Relaxed structures: Fm-3m LiF(100) on R-3m LiCoO2(0001)

5 cells of LiF(100) on 6 of LiCoO2(0001), with [011] along [11-20]; the film is strained by +3.9% and −0.1% in the plane and −1.0% along its normal. The learned potential PET-MAD placed the film on the substrate, for up to three pairs of terminations. DFT then relaxed up to 6 Å on each side of the interface, with the rest of the substrate held and the rest of the film rigid, and the same atoms of each slab alone.

The interface (24 Co, 45 F, 69 Li and 48 O atoms), relaxed in r2SCAN+rVV10:
186
Lattice="-1.4015 2.4275 0 -12.6138 -7.2826 0 0 0 50.4" pbc="T T F"
Li -12.657 -4.071 7.423
Li -8.453 -1.644 7.423
Li -4.248 0.784 7.423
O -11.23 -4.867 8.304
O -7.026 -2.439 8.304
O -2.821 -0.012 8.304
O -14.003 -4.849 8.366
O -9.799 -2.421 8.366
O -5.594 0.006 8.366
Co -11.204 -3.233 9.321
Co -6.999 -0.806 9.321
Co -2.795 1.622 9.321
Co -12.621 -5.669 9.37
Co -8.417 -3.242 9.37
Co -4.212 -0.814 9.37
O -9.826 -4.055 10.354
O -12.599 -4.038 10.369
O -8.394 -1.611 10.369
O -5.621 -1.627 10.354
O -4.19 0.817 10.369
O -1.417 0.8 10.354
Li -14.011 -4.854 11.667
Li -11.21 -4.857 11.659
Li -9.806 -2.426 11.667
Li -7.005 -2.43 11.659
Li -5.602 0.001 11.667
Li -2.801 -0.002 11.659
O -12.614 -5.664 12.971
O -9.811 -5.664 12.971
O -8.409 -3.237 12.971
O -5.606 -3.237 12.971
O -4.205 -0.809 12.971
O -1.402 -0.809 12.971
Co -11.212 -6.473 13.992
Co -9.811 -4.046 13.992
Co -7.008 -4.046 13.992
Co -5.606 -1.618 13.992
Co -2.803 -1.618 13.992
Co -1.401 0.809 13.992
O -11.212 -4.855 15.013
O -8.409 -4.855 15.013
O -7.008 -2.428 15.013
O -4.205 -2.427 15.013
O -2.803 0 15.013
O 0 0 15.013
Li -12.614 -5.664 16.302
Li -9.811 -5.664 16.302
Li -8.409 -3.237 16.302
Li -5.606 -3.237 16.302
Li -4.205 -0.809 16.302
Li -1.402 -0.809 16.302
O -11.212 -6.473 17.591
O -9.811 -4.046 17.591
O -7.008 -4.046 17.591
O -5.606 -1.618 17.591
O -2.803 -1.618 17.591
O -1.401 0.809 17.591
Co -11.212 -4.855 18.612
Co -8.409 -4.855 18.612
Co -7.008 -2.428 18.612
Co -4.205 -2.427 18.612
Co -2.803 0 18.612
Co 0 0 18.612
O -12.614 -5.664 19.633
O -9.811 -5.664 19.633
O -8.409 -3.237 19.633
O -5.606 -3.237 19.633
O -4.205 -0.809 19.633
O -1.402 -0.809 19.633
Li -9.817 -4.05 20.936
Li -12.605 -4.041 20.934
Li -8.414 -1.622 20.94
Li -5.605 -1.618 20.917
Li -2.79 -1.611 20.913
Li -1.396 0.813 20.912
O -14.008 -4.851 22.2
O -11.211 -4.855 22.201
O -9.779 -2.41 22.242
O -5.602 0.002 22.225
O -2.822 -0.011 22.176
O -6.989 -2.417 22.261
Co -12.621 -5.669 23.233
Co -11.199 -3.23 23.223
Co -4.198 -0.806 23.222
Co -2.793 1.624 23.187
Co -8.41 -3.238 23.284
Co -5.585 -3.225 23.259
O -9.823 -4.054 24.232
O -12.605 -4.041 24.248
O -1.419 0.799 24.175
O -8.374 -1.599 24.294
O -5.567 -1.595 24.306
O -4.201 0.811 24.254
Li -11.209 -4.854 25.206
Li -2.753 0.028 25.208
Li -7.028 -2.44 25.276
Li -4.192 -2.409 25.731
F -6.326 -2.041 26.921
F -3.379 -0.338 26.874
F -11.153 -4.824 27.009
Li -13.203 -4.389 27.138
Li -10.48 -2.817 27.084
F -8.632 -3.369 27.15
F -1.039 1.014 27.183
Li -8.155 -1.476 27.311
Li -2.935 1.538 27.294
Li -3.685 -0.513 28.942
Li -6.009 -1.855 28.955
Li -11.141 -4.817 29.075
F -13.09 -4.324 29.073
Li -8.637 -3.372 29.145
F -10.599 -2.886 29.059
F -8.071 -1.427 29.113
F -5.545 0.032 29.056
Li -1.053 1.007 29.148
F -3.029 1.484 29.1
F -11.145 -4.819 31.04
F -8.64 -3.373 31.05
F -6.098 -1.906 31.039
Li -8.018 -1.395 31.045
F -3.586 -0.455 31.04
Li -5.542 0.034 31.017
F -1.046 1.011 31.046
Li -3.072 1.46 31.04
Li -13.107 -4.333 31.06
Li -10.588 -2.879 31.061
Li -11.148 -4.82 33.011
F -13.11 -4.334 33.011
Li -8.625 -3.363 33.011
F -10.587 -2.878 33.011
Li -6.102 -1.907 33.011
F -8.064 -1.421 33.011
Li -3.579 -0.45 33.011
F -5.541 0.035 33.011
Li -1.057 1.006 33.011
F -3.019 1.492 33.011
F -11.148 -4.82 34.974
Li -13.11 -4.334 34.974
F -8.625 -3.363 34.974
Li -10.587 -2.878 34.974
F -6.102 -1.907 34.974
Li -8.064 -1.421 34.974
F -3.579 -0.45 34.974
Li -5.541 0.035 34.974
F -1.057 1.006 34.974
Li -3.019 1.492 34.974
Li -11.148 -4.82 36.937
F -13.11 -4.334 36.937
Li -8.625 -3.363 36.937
F -10.587 -2.878 36.937
Li -6.102 -1.907 36.937
F -8.064 -1.421 36.937
Li -3.579 -0.45 36.937
F -5.541 0.035 36.937
Li -1.057 1.006 36.937
F -3.019 1.492 36.937
F -11.148 -4.82 38.899
Li -13.11 -4.334 38.899
F -8.625 -3.363 38.899
Li -10.587 -2.878 38.899
F -6.102 -1.907 38.899
Li -8.064 -1.421 38.899
F -3.579 -0.45 38.899
Li -5.541 0.035 38.899
F -1.057 1.006 38.899
Li -3.019 1.492 38.899
Li -11.142 -4.818 40.878
F -13.109 -4.335 40.865
Li -8.619 -3.362 40.878
F -10.587 -2.878 40.865
Li -6.096 -1.905 40.878
F -8.064 -1.422 40.865
Li -3.574 -0.449 40.878
F -5.541 0.035 40.865
Li -1.051 1.008 40.878
F -3.018 1.491 40.865
Li -13.108 -4.337 42.791
Li -10.585 -2.88 42.791
Li -8.062 -1.424 42.791
Li -5.54 0.033 42.791
Li -3.017 1.489 42.791
F -11.146 -4.819 42.871
F -8.623 -3.362 42.871
F -6.1 -1.906 42.871
F -3.577 -0.449 42.871
F -1.055 1.007 42.871

The strained slab of Fm-3m LiF(100) alone (45 F and 45 Li atoms), relaxed in r2SCAN+rVV10:
90
Lattice="-1.4015 2.4275 0 -12.6138 -7.2826 0 0 0 30.24" pbc="T T F"
F -11.125 -4.789 7.239
F -8.603 -3.331 7.238
F -6.08 -1.874 7.238
F -3.558 -0.418 7.24
F -1.035 1.039 7.239
Li -11.688 -6.733 7.299
Li -9.164 -5.275 7.298
Li -6.639 -3.824 7.297
Li -4.117 -2.364 7.298
Li -1.594 -0.909 7.299
F -11.687 -6.73 9.23
F -9.163 -5.273 9.23
Li -11.126 -4.789 9.216
F -6.641 -3.817 9.229
Li -8.604 -3.33 9.219
F -4.119 -2.36 9.229
Li -6.082 -1.876 9.215
F -1.596 -0.903 9.23
Li -3.56 -0.418 9.218
Li -1.036 1.037 9.219
Li -11.688 -6.731 11.194
Li -9.167 -5.273 11.194
F -11.126 -4.787 11.194
Li -6.642 -3.818 11.195
F -8.603 -3.33 11.194
Li -4.123 -2.36 11.194
F -6.081 -1.875 11.194
Li -1.598 -0.905 11.195
F -3.558 -0.417 11.194
F -1.035 1.039 11.194
F -11.688 -6.729 13.161
F -9.165 -5.272 13.161
Li -11.127 -4.787 13.161
F -6.642 -3.816 13.161
Li -8.605 -3.331 13.161
F -4.12 -2.36 13.161
Li -6.082 -1.874 13.161
F -1.597 -0.903 13.161
Li -3.559 -0.418 13.161
Li -1.036 1.039 13.161
Li -11.688 -6.729 15.124
Li -9.165 -5.272 15.124
F -11.127 -4.787 15.124
Li -6.642 -3.816 15.124
F -8.605 -3.331 15.124
Li -4.12 -2.36 15.124
F -6.082 -1.874 15.124
Li -1.597 -0.903 15.124
F -3.559 -0.418 15.124
F -1.036 1.039 15.124
F -11.688 -6.729 17.087
F -9.165 -5.272 17.087
Li -11.127 -4.787 17.087
F -6.642 -3.816 17.087
Li -8.605 -3.331 17.087
F -4.12 -2.36 17.087
Li -6.082 -1.874 17.087
F -1.597 -0.903 17.087
Li -3.559 -0.418 17.087
Li -1.036 1.039 17.087
Li -11.688 -6.729 19.05
Li -9.165 -5.272 19.05
F -11.127 -4.787 19.05
Li -6.642 -3.816 19.05
F -8.605 -3.331 19.05
Li -4.12 -2.36 19.05
F -6.082 -1.874 19.05
Li -1.597 -0.903 19.05
F -3.559 -0.418 19.05
F -1.036 1.039 19.05
F -11.688 -6.73 21.016
F -9.165 -5.273 21.016
Li -11.122 -4.785 21.028
F -6.642 -3.817 21.016
Li -8.599 -3.329 21.028
F -4.119 -2.36 21.016
Li -6.076 -1.873 21.028
F -1.597 -0.904 21.016
Li -3.553 -0.416 21.028
Li -1.031 1.04 21.028
Li -11.686 -6.732 22.942
Li -9.164 -5.275 22.942
Li -6.641 -3.819 22.942
Li -4.118 -2.362 22.942
Li -1.595 -0.906 22.942
F -11.125 -4.786 23.021
F -8.603 -3.33 23.021
F -6.08 -1.873 23.021
F -3.557 -0.417 23.021
F -1.034 1.04 23.021
